Relaxed structures: C2/c Nb2O5(111) on R-3m YOF(0001)

1 cell of Nb2O5(111) on 4 of YOF(0001), with [1-10] along [10-10]; the film is strained by +3.6% and −4.8% in the plane and +0.6% along its normal. The learned potential PET-MAD placed the film on the substrate, for up to three pairs of terminations. DFT then relaxed up to 6 Å on each side of the interface, with the rest of the substrate held and the rest of the film rigid, and the same atoms of each slab alone.

The strained slab of C2/c Nb2O5(111) alone (24 Nb and 60 O atoms), relaxed in r2SCAN+rVV10:
84
Lattice="0 6.5576 0 -7.5721 0 0 0 0 33.6" pbc="T T F"
O -0.08 5.203 6.833
O -3.457 5.154 7.224
O -1.307 0.877 7.424
O -5.516 0.45 7.684
O -5.724 3.335 7.821
Nb -6.139 5.215 7.852
Nb -1.848 5.442 7.854
O -3.442 2.069 8.648
O -1.358 3.672 8.603
Nb -5.207 1.887 8.9
Nb -1.47 1.837 8.97
O -6.805 5.38 9.518
O -2.168 6.379 9.458
O -7.276 1.402 9.771
O -4.762 0.426 10.437
O -5.332 3.021 10.588
O -2.301 1.866 10.994
Nb -6.853 0.036 11.281
O -3.029 4.621 11.305
Nb -3.12 6.513 11.29
O -0.966 6.299 11.741
O -0.278 3.569 11.861
O -5.856 5.231 12.233
Nb -5.758 3.346 12.315
Nb -1.994 3.325 12.28
O -6.51 1.437 12.596
O -3.539 0.307 13.019
O -4.083 2.86 13.155
O -1.557 1.966 13.778
O -2.109 4.517 13.92
O -6.707 3.388 14.339
Nb -7.453 1.506 14.614
O -7.362 6.175 14.615
Nb -3.642 1.476 14.66
O -5.36 1.276 15.073
O -4.644 5.056 15.187
O -2.64 0.157 15.645
Nb -6.36 4.859 15.602
Nb -2.551 4.827 15.653
O -3.299 2.943 15.922
O -0.328 1.813 16.345
O -0.872 4.365 16.481
O -5.918 3.472 17.104
O -6.47 6.023 17.246
O -3.495 4.894 17.665
O -4.15 1.124 17.941
Nb -4.242 3.012 17.94
Nb -0.431 2.982 17.986
O -2.149 2.782 18.399
O -1.433 0.005 18.513
Nb -3.149 6.364 18.928
O -7.001 1.663 18.971
Nb -6.912 6.333 18.979
O -0.087 4.449 19.248
O -4.688 3.319 19.671
O -5.233 5.872 19.807
O -2.707 4.978 20.43
O -3.258 0.972 20.572
O -0.284 6.4 20.991
Nb -4.805 4.515 21.305
Nb -1.037 4.488 21.278
O -0.937 2.606 21.356
O -6.517 4.279 21.737
O -5.831 1.527 21.837
Nb -7.513 1.239 22.3
Nb -3.674 1.328 22.297
O -3.774 3.215 22.28
O -4.492 5.971 22.602
O -1.464 4.817 23.005
O -2.035 0.849 23.158
O -7.091 6.437 23.828
O -4.626 1.459 24.134
O 0 2.463 24.059
Nb -5.328 6.003 24.624
Nb -1.6 5.948 24.687
O -5.442 4.167 24.999
O -3.356 5.765 24.951
Nb -4.958 2.397 25.741
Nb -0.654 2.62 25.724
O -1.108 4.488 25.779
O -1.3 0.837 25.912
O -5.49 0.41 26.168
O -3.37 2.677 26.416
O -6.717 2.638 26.76
